Relaxed structures from a DFT study of interstitial H at the 1/2⟨111⟩ 71° mixed dislocation in Mo (Im-3m)

They can include metastable forms and reference structures, such as a clean host or a free molecule. Learned potentials proposed many of the starting structures, and made any amorphous part.

The defect in the dipole's cell (HMo609), relaxed in PBEsol with the first 411 atoms held:
610
Lattice="37.2058 0 -0.4518 1.2365 31.0146 0.4354 0 0 8.1315" pbc="T T T"
Mo 36.503 13.11 -0.17
Mo 28.993 4.07 -0.117
Mo 36.82 4.25 -0.085
Mo 21.181 4.267 -0.144
Mo 25.13 6.333 -0.12
Mo 32.86 6.316 -0.112
Mo 17.371 6.608 -0.111
Mo 28.992 8.49 -0.117
Mo 36.648 8.634 -0.127
Mo 21.357 8.67 -0.1
Mo 32.789 10.741 -0.128
Mo 25.204 10.775 -0.101
Mo 21.506 13.174 -0.055
Mo 13.905 9.036 0.001
Mo 17.725 11.089 -0.047
Mo 14.124 13.567 0.037
Mo 17.855 15.637 0.018
Mo 10.41 11.468 0.111
Mo 10.399 15.875 0.106
Mo 6.924 9.01 0.228
Mo 6.688 13.537 0.182
Mo 2.95 15.581 0.2
Mo 22.271 30.952 0.219
Mo 3.434 6.584 0.337
Mo 3.089 11.046 0.273
Mo 3.693 2.279 0.429
Mo 7.634 4.643 0.438
Mo 38.205 30.953 0.424
Mo 7.77 0.3 0.521
Mo 15.705 0.194 0.643
Mo 11.747 2.535 0.604
Mo 19.779 2.158 0.719
Mo 15.888 4.507 0.737
Mo 11.963 6.821 0.708
Mo 35.569 2.031 0.842
Mo 31.592 4.093 0.797
Mo 23.794 4.17 0.767
Mo 27.705 6.286 0.785
Mo 35.445 6.386 0.794
Mo 19.969 6.503 0.786
Mo 31.546 8.502 0.784
Mo 23.896 8.584 0.795
Mo 16.336 8.886 0.841
Mo 27.727 10.72 0.792
Mo 35.31 10.815 0.764
Mo 20.198 10.967 0.831
Mo 23.987 13.062 0.827
Mo 16.582 13.432 0.902
Mo 20.321 15.509 0.894
Mo 5.072 28.987 0.946
Mo 9.275 9.206 1.041
Mo 12.848 11.391 0.952
Mo 9.16 13.642 1.036
Mo 12.898 15.846 0.98
Mo 16.654 17.957 0.961
Mo 9.136 18.08 1.014
Mo 5.331 20.204 1.024
Mo 12.914 20.298 0.997
Mo 16.745 22.435 0.993
Mo 9.094 22.517 1.004
Mo 5.196 24.632 0.994
Mo 12.935 24.733 1.003
Mo 16.847 26.849 1.021
Mo 9.049 26.926 0.991
Mo 12.955 29.146 1.013
Mo 5.542 11.198 1.137
Mo 5.418 15.718 1.07
Mo 20.862 28.861 1.069
Mo 6.079 6.699 1.244
Mo 1.978 8.735 1.219
Mo 1.771 13.242 1.159
Mo 2.253 4.361 1.279
Mo 2.436 0.066 1.365
Mo 6.379 2.417 1.367
Mo 10.411 0.344 1.469
Mo 10.405 4.759 1.465
Mo 18.37 0.067 1.57
Mo 22.428 2.039 1.639
Mo 14.434 2.425 1.569
Mo 26.396 4.1 1.68
Mo 34.199 4.157 1.712
Mo 18.549 4.379 1.656
Mo 30.28 6.28 1.691
Mo 22.553 6.41 1.687
Mo 14.726 6.717 1.691
Mo 26.442 8.519 1.693
Mo 34.1 8.553 1.686
Mo 18.83 8.77 1.719
Mo 30.258 10.707 1.687
Mo 22.694 10.862 1.719
Mo 15.277 11.234 1.798
Mo 19.039 13.299 1.776
Mo 19.135 17.845 1.843
Mo 11.562 9.219 1.891
Mo 11.65 13.653 1.893
Mo 7.902 15.827 1.942
Mo 15.384 15.757 1.855
Mo 11.649 18.09 1.903
Mo 15.437 20.244 1.889
Mo 7.852 20.278 1.916
Mo 19.283 22.349 1.888
Mo 3.993 22.384 1.915
Mo 11.648 22.529 1.905
Mo 7.78 24.703 1.9
Mo 15.511 24.686 1.909
Mo 3.821 26.769 1.873
Mo 19.46 26.752 1.932
Mo 11.648 26.949 1.905
Mo 7.714 29.086 1.871
Mo 15.577 29.082 1.937
Mo 7.973 11.368 1.982
Mo 4.231 13.387 2.03
Mo 4.138 17.908 1.959
Mo 0.83 6.478 2.149
Mo 4.482 8.855 2.097
Mo 0.609 10.919 2.105
Mo 1.02 2.149 2.216
Mo 4.919 4.491 2.198
Mo 8.834 6.815 2.218
Mo 5.109 0.192 2.293
Mo 9.07 2.532 2.331
Mo 13.05 0.301 2.416
Mo 17.114 2.289 2.507
Mo 13.177 4.653 2.495
Mo 36.503 13.11 2.54
Mo 28.993 4.07 2.593
Mo 36.82 4.25 2.625
Mo 21.181 4.267 2.567
Mo 25.13 6.333 2.59
Mo 32.86 6.316 2.599
Mo 17.371 6.608 2.6
Mo 28.992 8.49 2.594
Mo 36.648 8.634 2.584
Mo 21.357 8.67 2.61
Mo 32.789 10.741 2.583
Mo 25.204 10.775 2.61
Mo 13.905 9.036 2.712
Mo 17.725 11.089 2.663
Mo 21.506 13.174 2.656
Mo 14.124 13.567 2.748
Mo 17.855 15.637 2.729
Mo 2.414 28.87 2.735
Mo 10.41 11.467 2.822
Mo 10.399 15.875 2.816
Mo 6.629 18.014 2.839
Mo 14.158 18.044 2.789
Mo 17.947 20.157 2.78
Mo 10.383 20.311 2.812
Mo 6.541 22.465 2.813
Mo 14.199 22.5 2.805
Mo 18.088 24.609 2.811
Mo 10.36 24.739 2.807
Mo 6.441 26.862 2.786
Mo 14.244 26.919 2.819
Mo 10.339 29.147 2.796
Mo 6.924 9.01 2.939
Mo 6.688 13.537 2.893
Mo 2.95 15.581 2.911
Mo 18.212 28.98 2.86
Mo 22.271 30.952 2.93
Mo 3.434 6.584 3.047
Mo 3.089 11.046 2.983
Mo 3.693 2.279 3.139
Mo 7.634 4.643 3.148
Mo 38.205 30.953 3.135
Mo 7.77 0.3 3.232
Mo 11.747 2.535 3.315
Mo 15.705 0.194 3.353
Mo 19.779 2.158 3.43
Mo 15.888 4.507 3.448
Mo 11.963 6.821 3.419
Mo 31.592 4.093 3.508
Mo 23.794 4.17 3.477
Mo 27.705 6.286 3.495
Mo 35.445 6.386 3.505
Mo 19.969 6.503 3.497
Mo 31.546 8.502 3.495
Mo 23.896 8.584 3.505
Mo 27.727 10.72 3.502
Mo 35.31 10.815 3.475
Mo 20.198 10.967 3.542
Mo 23.987 13.062 3.537
Mo 35.569 2.031 3.553
Mo 16.336 8.886 3.552
Mo 16.582 13.432 3.612
Mo 20.321 15.509 3.605
Mo 12.848 11.391 3.662
Mo 9.16 13.642 3.746
Mo 12.898 15.846 3.691
Mo 16.654 17.957 3.672
Mo 9.136 18.08 3.725
Mo 5.331 20.204 3.735
Mo 12.914 20.298 3.707
Mo 16.745 22.435 3.704
Mo 9.094 22.517 3.714
Mo 5.196 24.632 3.704
Mo 12.935 24.733 3.714
Mo 16.847 26.849 3.732
Mo 9.049 26.926 3.701
Mo 5.072 28.987 3.657
Mo 12.955 29.146 3.724
Mo 9.274 9.205 3.752
Mo 5.542 11.198 3.848
Mo 5.418 15.718 3.78
Mo 20.862 28.861 3.78
Mo 1.978 8.735 3.929
Mo 1.771 13.242 3.869
Mo 2.253 4.361 3.99
Mo 6.079 6.699 3.954
Mo 2.436 0.066 4.075
Mo 6.379 2.417 4.078
Mo 10.411 0.344 4.179
Mo 10.405 4.759 4.176
Mo 18.37 0.067 4.28
Mo 22.428 2.039 4.349
Mo 14.434 2.425 4.279
Mo 26.396 4.1 4.39
Mo 34.199 4.157 4.423
Mo 18.549 4.379 4.367
Mo 30.28 6.28 4.402
Mo 22.553 6.41 4.398
Mo 14.726 6.717 4.402
Mo 26.442 8.519 4.404
Mo 34.1 8.553 4.396
Mo 18.83 8.77 4.429
Mo 30.258 10.707 4.397
Mo 22.694 10.862 4.429
Mo 15.277 11.234 4.509
Mo 19.039 13.299 4.487
Mo 11.562 9.219 4.602
Mo 11.65 13.653 4.603
Mo 15.384 15.757 4.565
Mo 19.135 17.845 4.553
Mo 11.649 18.09 4.613
Mo 15.437 20.244 4.6
Mo 7.852 20.278 4.627
Mo 19.283 22.349 4.599
Mo 3.993 22.384 4.626
Mo 11.648 22.529 4.616
Mo 7.78 24.703 4.61
Mo 15.511 24.686 4.619
Mo 3.821 26.769 4.584
Mo 19.46 26.752 4.642
Mo 11.648 26.949 4.616
Mo 7.714 29.086 4.581
Mo 15.577 29.082 4.647
Mo 7.973 11.368 4.693
Mo 4.231 13.387 4.741
Mo 7.902 15.827 4.653
Mo 4.138 17.908 4.669
Mo 4.482 8.855 4.808
Mo 0.609 10.919 4.816
Mo 1.02 2.149 4.926
Mo 4.919 4.491 4.909
Mo 0.83 6.478 4.86
Mo 8.834 6.815 4.928
Mo 5.109 0.192 5.004
Mo 9.07 2.532 5.041
Mo 13.05 0.301 5.126
Mo 17.114 2.289 5.218
Mo 13.177 4.653 5.205
Mo 28.993 4.07 5.304
Mo 36.82 4.25 5.336
Mo 21.181 4.267 5.277
Mo 25.13 6.333 5.301
Mo 32.86 6.316 5.309
Mo 17.371 6.608 5.31
Mo 28.992 8.49 5.304
Mo 36.648 8.634 5.294
Mo 21.357 8.67 5.321
Mo 32.788 10.741 5.293
Mo 25.204 10.775 5.32
Mo 36.503 13.11 5.251
Mo 13.905 9.036 5.422
Mo 17.725 11.089 5.374
Mo 21.506 13.174 5.366
Mo 17.855 15.637 5.439
Mo 2.414 28.87 5.445
Mo 10.41 11.467 5.532
Mo 14.124 13.567 5.459
Mo 10.399 15.875 5.527
Mo 14.158 18.044 5.5
Mo 17.947 20.157 5.49
Mo 10.383 20.311 5.522
Mo 6.541 22.465 5.524
Mo 14.199 22.5 5.516
Mo 18.088 24.609 5.522
Mo 10.36 24.739 5.518
Mo 6.441 26.862 5.497
Mo 14.244 26.919 5.529
Mo 10.339 29.147 5.507
Mo 6.924 9.01 5.649
Mo 6.688 13.537 5.603
Mo 2.95 15.581 5.621
Mo 6.629 18.014 5.55
Mo 18.212 28.98 5.57
Mo 22.271 30.952 5.64
Mo 3.089 11.046 5.694
Mo 3.693 2.279 5.85
Mo 3.434 6.584 5.758
Mo 38.205 30.953 5.845
Mo 7.77 0.3 5.942
Mo 7.634 4.642 5.859
Mo 11.747 2.535 6.025
Mo 15.705 0.194 6.064
Mo 19.779 2.158 6.14
Mo 11.963 6.821 6.129
Mo 31.592 4.093 6.218
Mo 23.794 4.17 6.188
Mo 15.888 4.507 6.158
Mo 27.705 6.286 6.206
Mo 35.445 6.386 6.215
Mo 19.969 6.503 6.207
Mo 31.546 8.502 6.205
Mo 23.896 8.584 6.216
Mo 27.727 10.72 6.213
Mo 35.31 10.815 6.185
Mo 23.987 13.062 6.248
Mo 35.569 2.031 6.263
Mo 16.336 8.886 6.262
Mo 20.198 10.967 6.252
Mo 16.582 13.432 6.323
Mo 20.321 15.509 6.315
Mo 12.848 11.39 6.373
Mo 12.898 15.846 6.401
Mo 16.654 17.957 6.382
Mo 9.136 18.08 6.435
Mo 5.331 20.204 6.445
Mo 12.914 20.298 6.418
Mo 16.745 22.435 6.415
Mo 9.094 22.517 6.425
Mo 5.196 24.632 6.415
Mo 12.935 24.733 6.424
Mo 16.847 26.849 6.442
Mo 9.049 26.926 6.412
Mo 5.072 28.987 6.367
Mo 12.955 29.146 6.434
Mo 9.274 9.206 6.463
Mo 9.16 13.642 6.457
Mo 5.418 15.718 6.491
Mo 20.862 28.861 6.49
Mo 1.978 8.735 6.64
Mo 5.542 11.198 6.558
Mo 1.771 13.242 6.58
Mo 2.253 4.361 6.7
Mo 6.079 6.699 6.665
Mo 2.436 0.066 6.786
Mo 6.379 2.417 6.789
Mo 10.411 0.344 6.89
Mo 10.405 4.758 6.887
Mo 18.37 0.067 6.991
Mo 14.434 2.425 6.99
Mo 22.428 2.039 7.06
Mo 26.396 4.1 7.101
Mo 34.199 4.157 7.134
Mo 18.549 4.379 7.078
Mo 30.28 6.28 7.113
Mo 22.553 6.41 7.109
Mo 14.726 6.717 7.113
Mo 26.442 8.519 7.115
Mo 34.1 8.553 7.107
Mo 18.83 8.77 7.14
Mo 30.258 10.707 7.108
Mo 22.694 10.862 7.14
Mo 15.277 11.234 7.22
Mo 19.039 13.299 7.198
Mo 11.562 9.219 7.313
Mo 11.65 13.653 7.314
Mo 15.384 15.757 7.276
Mo 19.135 17.845 7.264
Mo 11.649 18.09 7.324
Mo 15.437 20.244 7.311
Mo 7.852 20.278 7.338
Mo 19.283 22.349 7.31
Mo 3.993 22.384 7.337
Mo 11.648 22.529 7.327
Mo 7.78 24.703 7.321
Mo 15.511 24.686 7.33
Mo 3.821 26.769 7.295
Mo 11.648 26.949 7.327
Mo 7.714 29.086 7.292
Mo 7.973 11.368 7.404
Mo 7.902 15.827 7.364
Mo 4.138 17.908 7.38
Mo 19.46 26.752 7.353
Mo 15.577 29.082 7.358
Mo 4.482 8.855 7.519
Mo 0.609 10.919 7.527
Mo 4.231 13.387 7.452
Mo 1.02 2.149 7.637
Mo 4.919 4.491 7.62
Mo 0.83 6.478 7.571
Mo 8.834 6.815 7.639
Mo 5.109 0.192 7.715
Mo 13.05 0.301 7.837
Mo 9.07 2.532 7.752
Mo 17.114 2.289 7.929
Mo 13.177 4.653 7.916
Mo 14.158 18.044 8.211
Mo 17.947 20.157 8.201
Mo 10.383 20.311 8.233
Mo 6.541 22.465 8.235
Mo 14.199 22.5 8.227
Mo 18.088 24.609 8.233
Mo 10.36 24.739 8.229
Mo 6.441 26.862 8.208
Mo 14.244 26.919 8.24
Mo 2.414 28.87 8.156
Mo 10.339 29.147 8.218
Mo 6.629 18.014 8.261
Mo 18.212 28.98 8.281
Mo 32.739 15.191 -0.154
Mo 25.064 1.937 -0.149
Mo 32.927 1.934 -0.082
Mo 28.992 12.927 -0.115
Mo 25.255 15.259 -0.067
Mo 21.601 17.719 0.012
Mo 25.359 19.779 -0.01
Mo 21.809 22.248 0.071
Mo 25.916 24.3 0.101
Mo 22.093 26.639 0.133
Mo 26.207 28.597 0.221
Mo 30.24 26.278 0.333
Mo 30.231 30.676 0.321
Mo 34.264 28.606 0.424
Mo 34.574 24.322 0.544
Mo 35.098 19.821 0.65
Mo 35.222 15.301 0.719
Mo 31.365 21.805 0.745
Mo 27.685 1.875 0.776
Mo 31.505 12.938 0.774
Mo 27.742 15.169 0.807
Mo 31.481 17.373 0.751
Mo 27.787 19.617 0.837
Mo 24.058 17.584 0.886
Mo 24.302 22.131 0.948
Mo 20.442 20.052 0.958
Mo 1.457 22.283 1.021
Mo 20.672 24.515 1.003
Mo 1.184 26.658 0.961
Mo 1.664 17.776 1.082
Mo 28.662 24.213 1.137
Mo 24.754 26.511 1.054
Mo 24.935 30.826 1.146
Mo 28.898 28.487 1.189
Mo 32.872 30.721 1.269
Mo 33.013 26.382 1.354
Mo 36.95 28.742 1.36
Mo 37.551 19.973 1.515
Mo 37.211 24.435 1.451
Mo 37.691 15.438 1.589
Mo 33.953 17.483 1.605
Mo 33.715 22.01 1.554
Mo 30.302 1.873 1.703
Mo 26.483 12.973 1.709
Mo 34.012 13.005 1.66
Mo 30.241 15.142 1.682
Mo 30.228 19.542 1.676
Mo 22.785 15.381 1.77
Mo 26.514 17.445 1.751
Mo 22.913 19.928 1.836
Mo 26.732 21.979 1.783
Mo 23.27 24.411 1.901
Mo 27.46 26.377 2.016
Mo 23.527 28.73 1.993
Mo 27.592 30.719 2.085
Mo 31.574 28.488 2.171
Mo 35.533 30.828 2.207
Mo 31.84 24.199 2.297
Mo 35.727 26.53 2.302
Mo 36.16 22.164 2.4
Mo 36.41 17.632 2.468
Mo 32.666 19.652 2.512
Mo 25.064 1.937 2.562
Mo 32.926 1.934 2.629
Mo 28.992 12.927 2.596
Mo 32.739 15.191 2.556
Mo 25.256 15.26 2.643
Mo 28.99 17.36 2.605
Mo 29.069 21.789 2.606
Mo 21.601 17.719 2.723
Mo 25.36 19.781 2.701
Mo 2.826 20.099 2.846
Mo 21.809 22.248 2.781
Mo 25.918 24.302 2.814
Mo 2.606 24.54 2.801
Mo 22.092 26.64 2.843
Mo 26.207 28.597 2.933
Mo 30.242 26.261 3.042
Mo 30.231 30.677 3.032
Mo 34.264 28.605 3.133
Mo 34.568 24.322 3.254
Mo 35.222 15.301 3.429
Mo 35.097 19.822 3.36
Mo 31.361 21.814 3.449
Mo 27.685 1.874 3.486
Mo 31.505 12.938 3.485
Mo 27.742 15.168 3.518
Mo 31.481 17.374 3.462
Mo 27.79 19.623 3.546
Mo 24.058 17.584 3.597
Mo 20.442 20.052 3.668
Mo 24.303 22.131 3.657
Mo 1.458 22.283 3.732
Mo 20.672 24.515 3.713
Mo 1.184 26.658 3.671
Mo 1.664 17.776 3.792
Mo 28.68 24.199 3.805
Mo 24.752 26.512 3.765
Mo 28.897 28.484 3.898
Mo 24.936 30.825 3.857
Mo 32.872 30.721 3.979
Mo 33.013 26.382 4.065
Mo 36.951 28.742 4.071
Mo 37.551 19.973 4.225
Mo 37.21 24.435 4.161
Mo 37.691 15.438 4.299
Mo 33.953 17.481 4.315
Mo 33.715 22.012 4.263
Mo 30.302 1.873 4.414
Mo 26.482 12.973 4.42
Mo 34.012 13.005 4.37
Mo 30.241 15.142 4.392
Mo 30.229 19.545 4.383
Mo 22.785 15.38 4.48
Mo 26.515 17.447 4.46
Mo 22.914 19.928 4.546
Mo 26.732 21.977 4.496
Mo 23.269 24.411 4.611
Mo 27.467 26.368 4.722
Mo 23.527 28.729 4.704
Mo 27.591 30.719 4.796
Mo 31.574 28.491 4.881
Mo 35.533 30.828 4.917
Mo 31.823 24.202 4.993
Mo 35.727 26.53 5.011
Mo 36.159 22.164 5.11
Mo 36.41 17.632 5.179
Mo 32.665 19.654 5.225
Mo 25.064 1.937 5.273
Mo 32.926 1.934 5.339
Mo 28.992 12.927 5.306
Mo 32.739 15.192 5.266
Mo 28.991 17.36 5.315
Mo 29.074 21.791 5.313
Mo 25.256 15.259 5.354
Mo 21.602 17.72 5.433
Mo 25.361 19.781 5.41
Mo 21.809 22.249 5.491
Mo 25.916 24.301 5.52
Mo 2.606 24.54 5.512
Mo 2.826 20.099 5.556
Mo 22.092 26.639 5.554
Mo 26.208 28.595 5.644
Mo 30.231 30.676 5.743
Mo 30.248 26.264 5.751
Mo 34.265 28.606 5.844
Mo 34.569 24.322 5.963
Mo 35.223 15.301 6.14
Mo 35.098 19.821 6.07
Mo 27.685 1.874 6.197
Mo 31.505 12.938 6.195
Mo 27.742 15.169 6.228
Mo 31.482 17.373 6.172
Mo 31.368 21.803 6.157
Mo 24.058 17.584 6.307
Mo 27.789 19.618 6.255
Mo 20.442 20.052 6.379
Mo 24.3 22.132 6.367
Mo 1.457 22.283 6.442
Mo 20.671 24.515 6.424
Mo 1.184 26.658 6.382
Mo 1.664 17.776 6.503
Mo 28.653 24.194 6.502
Mo 24.755 26.51 6.475
Mo 28.894 28.484 6.607
Mo 24.935 30.826 6.567
Mo 32.872 30.721 6.69
Mo 33.019 26.387 6.771
Mo 36.95 28.742 6.781
Mo 37.551 19.973 6.936
Mo 37.211 24.435 6.872
Mo 37.691 15.438 7.009
Mo 33.953 17.482 7.025
Mo 33.717 22.009 6.976
Mo 30.302 1.873 7.124
Mo 26.483 12.973 7.13
Mo 34.012 13.005 7.08
Mo 30.241 15.141 7.102
Mo 30.23 19.541 7.093
Mo 22.785 15.381 7.191
Mo 26.515 17.446 7.17
Mo 26.722 21.969 7.202
Mo 22.913 19.928 7.257
Mo 23.27 24.411 7.321
Mo 27.465 26.366 7.436
Mo 23.527 28.73 7.414
Mo 27.591 30.718 7.506
Mo 31.574 28.489 7.591
Mo 35.533 30.828 7.628
Mo 31.865 24.206 7.7
Mo 35.726 26.531 7.722
Mo 36.16 22.164 7.821
Mo 36.41 17.632 7.89
Mo 32.667 19.652 7.936
H 29.927 23.54 7.9
Mo 28.99 17.36 8.026
Mo 29.063 21.762 8.02
Mo 2.606 24.54 8.222
Mo 2.826 20.099 8.267

The defect in the perfect supercell (HMo216), relaxed in PBEsol with the first 21 atoms held:
217
Lattice="20.444 0 -0.9035 11.4997 19.9182 0 0 0 8.1315" pbc="T T T"
Mo 11.5 11.066 0
Mo 19.166 15.492 0
Mo 6.389 11.066 0.904
Mo 25.555 13.279 0.904
Mo 21.722 15.492 0.904
Mo 8.944 11.066 1.807
Mo 20.444 17.705 1.807
Mo 11.5 11.066 2.711
Mo 19.166 15.492 2.711
Mo 6.389 11.066 3.614
Mo 25.555 13.279 3.614
Mo 21.722 15.492 3.614
Mo 8.944 11.066 4.518
Mo 20.444 17.705 4.518
Mo 11.5 11.066 5.421
Mo 19.166 15.492 5.421
Mo 6.389 11.066 6.325
Mo 25.555 13.279 6.325
Mo 21.722 15.492 6.325
Mo 8.944 11.066 7.228
Mo 20.444 17.705 7.228
Mo 19.171 2.166 -0.055
Mo 7.667 0 0
Mo 3.835 2.213 0.001
Mo 11.498 2.212 0
Mo 7.668 4.426 0
Mo 15.316 4.431 -0.004
Mo 3.837 6.642 0
Mo 11.497 6.641 0
Mo 19.17 6.647 -0.001
Mo 7.667 8.853 0.001
Mo 15.331 8.857 -0.001
Mo 23.002 8.857 0
Mo 19.167 11.068 0
Mo 7.666 13.278 0
Mo 15.333 13.279 0
Mo 22.999 13.28 0.001
Mo 11.5 15.488 0.001
Mo 26.832 15.49 0
Mo 15.335 17.703 0.001
Mo 22.999 17.705 0
Mo 26.831 19.915 -0.002
Mo 10.222 0 0.904
Mo 6.39 2.213 0.904
Mo 14.052 2.213 0.904
Mo 2.563 4.428 0.903
Mo 10.221 4.427 0.904
Mo 17.83 4.477 0.885
Mo 6.39 6.641 0.904
Mo 14.05 6.643 0.903
Mo 21.733 6.654 0.902
Mo 10.222 8.853 0.903
Mo 17.888 8.857 0.903
Mo 14.055 11.068 0.903
Mo 21.723 11.069 0.904
Mo 10.222 13.277 0.904
Mo 17.889 13.28 0.904
Mo 14.057 15.49 0.905
Mo 10.222 17.7 0.903
Mo 17.89 17.704 0.905
Mo 25.554 17.704 0.903
Mo 14.059 19.915 0.904
Mo 29.386 19.909 0.907
H 19.16 3.324 1.359
Mo 5.113 -0.001 1.808
Mo 12.777 -0.001 1.807
Mo 1.293 2.206 1.809
Mo 8.945 2.213 1.807
Mo 16.598 2.205 1.807
Mo 5.115 4.426 1.807
Mo 12.774 4.427 1.808
Mo 20.501 4.474 1.825
Mo 8.944 6.64 1.808
Mo 16.6 6.654 1.809
Mo 5.113 8.855 1.807
Mo 12.776 8.855 1.807
Mo 20.445 8.857 1.808
Mo 16.611 11.068 1.807
Mo 24.278 11.068 1.808
Mo 12.778 13.278 1.808
Mo 20.444 13.28 1.808
Mo 8.944 15.489 1.808
Mo 16.612 15.492 1.808
Mo 24.277 15.492 1.807
Mo 12.78 17.7 1.808
Mo 28.108 17.7 1.807
Mo 7.668 0 2.711
Mo 3.838 2.213 2.711
Mo 11.499 2.213 2.711
Mo 7.668 4.427 2.711
Mo 15.326 4.428 2.712
Mo 3.838 6.643 2.712
Mo 11.498 6.641 2.711
Mo 19.164 6.647 2.711
Mo 7.668 8.853 2.711
Mo 15.331 8.857 2.712
Mo 23.003 8.858 2.712
Mo 19.166 11.068 2.711
Mo 7.666 13.278 2.711
Mo 15.334 13.279 2.711
Mo 23 13.28 2.711
Mo 11.5 15.489 2.711
Mo 26.832 15.49 2.71
Mo 15.334 17.704 2.712
Mo 22.999 17.705 2.711
Mo 11.503 19.91 2.708
Mo 26.83 19.914 2.711
Mo 19.165 2.165 2.768
Mo 10.222 0 3.614
Mo 6.391 2.212 3.614
Mo 14.054 2.213 3.614
Mo 2.572 4.431 3.619
Mo 10.221 4.427 3.615
Mo 17.884 4.435 3.623
Mo 6.391 6.641 3.615
Mo 14.052 6.642 3.615
Mo 21.728 6.648 3.618
Mo 10.221 8.854 3.614
Mo 17.887 8.857 3.615
Mo 14.055 11.067 3.614
Mo 21.722 11.068 3.615
Mo 10.222 13.278 3.614
Mo 17.889 13.28 3.614
Mo 14.057 15.49 3.615
Mo 10.222 17.7 3.616
Mo 17.89 17.705 3.615
Mo 25.553 17.704 3.614
Mo 14.057 19.915 3.617
Mo 29.382 19.903 3.62
Mo 5.113 -0.001 4.518
Mo 12.776 -0.001 4.517
Mo 1.286 2.213 4.52
Mo 8.944 2.213 4.518
Mo 16.604 2.211 4.52
Mo 5.115 4.426 4.519
Mo 12.775 4.427 4.517
Mo 20.446 4.426 4.522
Mo 8.945 6.64 4.518
Mo 16.609 6.643 4.518
Mo 5.113 8.854 4.518
Mo 12.776 8.854 4.517
Mo 20.445 8.856 4.518
Mo 16.611 11.068 4.518
Mo 24.278 11.067 4.519
Mo 12.778 13.278 4.518
Mo 20.444 13.28 4.518
Mo 8.943 15.488 4.518
Mo 16.611 15.492 4.519
Mo 24.277 15.492 4.518
Mo 12.779 17.701 4.517
Mo 28.107 17.699 4.517
Mo 7.667 0 5.422
Mo 3.838 2.212 5.422
Mo 11.499 2.212 5.421
Mo 19.166 2.207 5.422
Mo 7.667 4.427 5.421
Mo 15.331 4.428 5.419
Mo 3.837 6.643 5.423
Mo 11.498 6.641 5.421
Mo 19.166 6.646 5.421
Mo 7.667 8.853 5.421
Mo 15.331 8.856 5.42
Mo 23.002 8.856 5.423
Mo 19.167 11.069 5.421
Mo 7.666 13.278 5.421
Mo 15.334 13.279 5.422
Mo 23 13.28 5.422
Mo 11.5 15.489 5.421
Mo 26.832 15.491 5.421
Mo 15.335 17.704 5.422
Mo 22.999 17.705 5.421
Mo 11.503 19.908 5.426
Mo 26.83 19.916 5.421
Mo 10.222 0 6.325
Mo 6.39 2.212 6.325
Mo 14.051 2.212 6.324
Mo 2.558 4.428 6.327
Mo 10.222 4.427 6.325
Mo 17.888 4.425 6.32
Mo 6.391 6.641 6.325
Mo 14.052 6.642 6.323
Mo 21.725 6.643 6.325
Mo 10.222 8.854 6.325
Mo 17.889 8.855 6.324
Mo 14.055 11.067 6.324
Mo 21.722 11.068 6.325
Mo 10.222 13.278 6.325
Mo 17.889 13.279 6.325
Mo 14.056 15.491 6.325
Mo 10.223 17.697 6.325
Mo 17.89 17.705 6.325
Mo 25.553 17.703 6.325
Mo 14.059 19.916 6.325
Mo 29.385 19.909 6.322
Mo 5.113 -0.001 7.229
Mo 12.776 -0.001 7.228
Mo 1.285 2.211 7.227
Mo 8.945 2.213 7.228
Mo 16.604 2.213 7.227
Mo 5.114 4.427 7.229
Mo 12.773 4.426 7.227
Mo 20.449 4.436 7.22
Mo 8.945 6.64 7.228
Mo 16.605 6.648 7.224
Mo 5.113 8.854 7.229
Mo 12.777 8.854 7.228
Mo 20.446 8.858 7.228
Mo 16.611 11.067 7.228
Mo 24.278 11.067 7.229
Mo 12.778 13.278 7.228
Mo 20.444 13.28 7.229
Mo 8.944 15.489 7.229
Mo 16.612 15.492 7.229
Mo 24.277 15.492 7.228
Mo 12.782 17.699 7.23
Mo 28.109 17.701 7.229
Mo 11.507 19.903 8.128
